Relaxed structures: Pnna GeAsSe(001) on Pna21 ZnSiN2(010)

1 cell of GeAsSe(001) on 2 of ZnSiN2(010), with [100] along [001]; the film is strained by +2.6% and −1.4% in the plane and −0.2% along its normal. The learned potential PET-MAD placed the film on the substrate, for up to three pairs of terminations. DFT then relaxed up to 6 Å on each side of the interface, with the rest of the substrate held and the rest of the film rigid, and the same atoms of each slab alone.

The strained slab of Pnna GeAsSe(001) alone (16 As, 16 Ge and 16 Se atoms), relaxed in r2SCAN+rVV10:
48
Lattice="5.0186 0 0 0 10.4577 0 0 0 34.56" pbc="T T F"
Se 0.887 0.137 6.693
Se 2.671 7.333 6.695
As 3.43 2.851 6.985
As 0.125 4.615 6.989
Ge 1.778 8.964 8.148
Ge 4.525 1.123 8.367
Ge 4.05 6.347 8.37
Ge 1.779 3.734 8.6
As 0.124 8.076 9.76
As 3.432 9.852 9.76
Se 0.899 2.089 10.043
Se 2.658 5.38 10.045
Se 3.398 2.115 12.675
Se 0.168 5.315 12.673
As 2.642 8.046 12.893
As 0.934 9.85 12.89
Ge 4.298 3.714 14.157
Ge 2.017 1.096 14.329
Ge 1.561 6.332 14.32
Ge 4.298 8.951 14.492
As 0.941 2.816 15.756
As 2.641 4.621 15.756
Se 3.407 0.087 15.984
Se 0.178 7.353 15.974
Se 0.894 0.088 18.584
Se 2.684 7.345 18.583
As 3.443 2.817 18.801
As 0.128 4.623 18.801
Ge 1.784 8.942 20.067
Ge 4.519 1.103 20.234
Ge 4.064 6.325 20.241
Ge 1.785 3.721 20.401
As 0.124 8.045 21.664
As 3.436 9.849 21.667
Se 0.883 2.124 21.884
Se 2.676 5.315 21.893
Se 3.417 2.09 24.511
Se 0.131 5.38 24.506
As 2.627 8.07 24.804
As 0.92 9.859 24.805
Ge 4.286 3.737 25.956
Ge 2.024 1.126 26.189
Ge 1.523 6.346 26.185
Ge 4.282 8.965 26.406
As 0.919 2.854 27.571
As 2.63 4.616 27.568
Se 3.388 0.123 27.87
Se 0.162 7.347 27.867

The interface (16 As, 16 Ge, 48 N, 16 Se, 24 Si and 24 Zn atoms), relaxed in r2SCAN+rVV10:
144
Lattice="5.0186 0 0 0 10.4577 0 0 0 53.76" pbc="T T F"
N 0.751 2.886 6.631
N 0.751 8.115 6.631
Zn 4.914 4.562 6.943
Zn 4.914 9.791 6.943
N 3.003 4.673 7.015
N 3.003 9.901 7.015
Si 2.286 3.154 7.115
Si 2.286 8.383 7.115
N 3.003 2.047 8.202
N 3.003 7.276 8.202
Zn 5.012 2.131 8.309
Zn 5.012 7.36 8.309
Si 2.498 0.385 8.373
Si 2.498 5.614 8.373
N 0.764 0.284 8.547
N 0.764 5.513 8.547
N 3.273 4.958 9.796
N 3.273 10.187 9.796
Zn 2.506 3.071 9.983
Si 5.015 4.846 9.957
Zn 2.506 8.3 9.983
Si 5.015 10.075 9.957
N 0.473 3.169 10.104
N 0.473 8.397 10.104
N 0.478 0.561 11.347
N 0.478 5.79 11.347
Zn 2.509 0.439 11.522
Si 0 2.233 11.504
Zn 2.509 5.668 11.522
Si 0 7.462 11.504
N 3.28 2.323 11.67
N 3.28 7.552 11.67
N 0.771 2.906 12.905
N 0.771 8.134 12.905
Si 2.506 2.994 13.069
Zn 0 4.792 13.065
Si 2.506 8.223 13.069
Zn 0 10.021 13.065
N 2.985 4.665 13.236
N 2.985 9.894 13.236
N 2.985 2.051 14.461
N 2.985 7.28 14.461
Si 2.506 0.38 14.629
Zn 0 2.178 14.633
Si 2.506 5.609 14.629
Zn 0 7.407 14.633
N 0.771 0.291 14.792
N 0.771 5.52 14.792
N 3.28 4.938 16.027
N 3.28 10.166 16.027
Zn 2.51 3.051 16.187
Si 5.015 4.849 16.191
Zn 2.51 8.28 16.187
Si 5.015 10.078 16.191
N 0.476 3.178 16.358
N 0.476 8.407 16.358
N 0.476 0.563 17.584
N 0.476 5.792 17.584
Zn 2.51 0.436 17.755
Si 5.015 2.235 17.751
Zn 2.51 5.665 17.755
Si 5.015 7.463 17.751
N 3.28 2.323 17.915
N 3.28 7.552 17.915
N 0.77 2.904 19.152
N 0.771 8.135 19.151
Si 2.509 2.996 19.317
Zn 5.017 4.786 19.299
Si 2.509 8.228 19.314
Zn 0.001 10.023 19.308
N 2.987 4.67 19.47
N 2.989 9.9 19.47
N 2.987 2.063 20.712
N 2.985 7.289 20.708
Si 2.508 0.39 20.861
Zn 0.004 2.166 20.873
Si 2.503 5.612 20.86
Zn 0 7.393 20.855
N 0.771 0.278 21.025
N 0.764 5.506 21.019
N 3.276 4.943 22.262
N 3.286 10.176 22.258
Si 5.009 4.837 22.435
Zn 2.511 3.079 22.503
Zn 2.502 8.329 22.462
Si 5.018 10.101 22.46
N 0.492 3.185 22.636
N 0.499 8.432 22.64
N 0.501 0.581 23.806
N 0.496 5.793 23.78
Si 4.844 7.351 23.781
Zn 2.465 0.619 23.873
Si 4.864 2.141 23.865
Zn 2.437 5.812 23.889
N 3.238 7.572 24.122
N 3.255 2.356 24.184
Se 1.132 2.972 25.993
Se 2.45 9.711 26.062
As 3.457 5.503 26.311
As 0.156 7.281 26.389
Ge 1.767 1.112 27.385
Ge 4.52 3.726 27.624
Ge 4.036 8.984 27.718
Ge 1.828 6.34 27.95
As 0.105 0.302 29.018
As 3.385 2.033 29.008
Se 0.883 4.679 29.343
Se 2.715 7.965 29.421
Se 3.407 4.748 31.965
Se 0.177 7.947 31.963
As 2.651 0.221 32.184
As 0.943 2.025 32.18
Ge 4.307 6.347 33.448
Ge 2.025 3.729 33.62
Ge 1.57 8.965 33.611
Ge 4.307 1.126 33.783
As 0.95 5.448 35.047
As 2.65 7.254 35.046
Se 3.416 2.72 35.274
Se 0.187 9.986 35.265
Se 0.902 2.72 37.874
Se 2.693 9.978 37.873
As 3.452 5.45 38.091
As 0.137 7.255 38.092
Ge 1.792 1.117 39.357
Ge 4.528 3.736 39.525
Ge 4.072 8.958 39.532
Ge 1.794 6.353 39.691
As 0.133 0.22 40.954
As 3.445 2.024 40.958
Se 0.892 4.757 41.175
Se 2.685 7.947 41.184
Se 3.425 4.723 43.802
Se 0.14 8.012 43.797
As 2.636 0.245 44.095
As 0.929 2.034 44.095
Ge 4.295 6.369 45.247
Ge 2.033 3.759 45.48
Ge 1.532 8.978 45.476
Ge 4.29 1.14 45.697
As 0.927 5.487 46.861
As 2.639 7.249 46.858
Se 3.397 2.755 47.161
Se 0.171 9.98 47.158
